Relaxed structures: MoTeS on WSTe

In the stack, the two sheets are strained by up to about 3% to share a cell.

The stack (Mo7S14Te14W7), relaxed in r2SCAN+rVV10:
42
Lattice="8.8679 0 0 -4.4339 7.6798 0 0 0 24.3568" pbc="T T F"
S 3.801 0.732 7.001
S 0.633 1.828 7.001
S 6.334 2.926 7.001
S 3.167 4.022 7.001
S 0 5.12 7.001
S -3.167 6.217 7.001
S 2.534 7.314 7.001
W 0 0 8.475
W 5.701 1.097 8.476
W 2.534 2.194 8.475
W -0.634 3.292 8.475
W 5.068 4.388 8.475
W 1.9 5.485 8.475
W -1.266 6.583 8.475
Te 3.8 0.733 10.373
Te 0.631 1.83 10.371
Te 6.335 2.926 10.374
Te 3.168 4.022 10.373
Te 0.001 5.12 10.374
Te -3.165 6.218 10.368
Te 2.533 7.311 10.371
S 7.278 0.539 13.998
S 1.58 1.633 13.999
S 4.743 2.729 13.995
S -0.957 3.826 13.995
S 2.209 4.926 13.997
S 5.375 6.019 14.003
S -0.323 7.117 13.996
Mo 0.31 0.17 15.466
Mo 3.478 1.267 15.467
Mo 6.644 2.365 15.467
Mo 0.943 3.461 15.465
Mo 4.11 4.558 15.466
Mo -1.59 5.655 15.466
Mo 1.577 6.753 15.466
Te 7.278 0.535 17.357
Te 1.577 1.633 17.357
Te 4.744 2.73 17.357
Te -0.957 3.827 17.357
Te 2.21 4.924 17.357
Te 5.377 6.022 17.357
Te -0.323 7.118 17.357
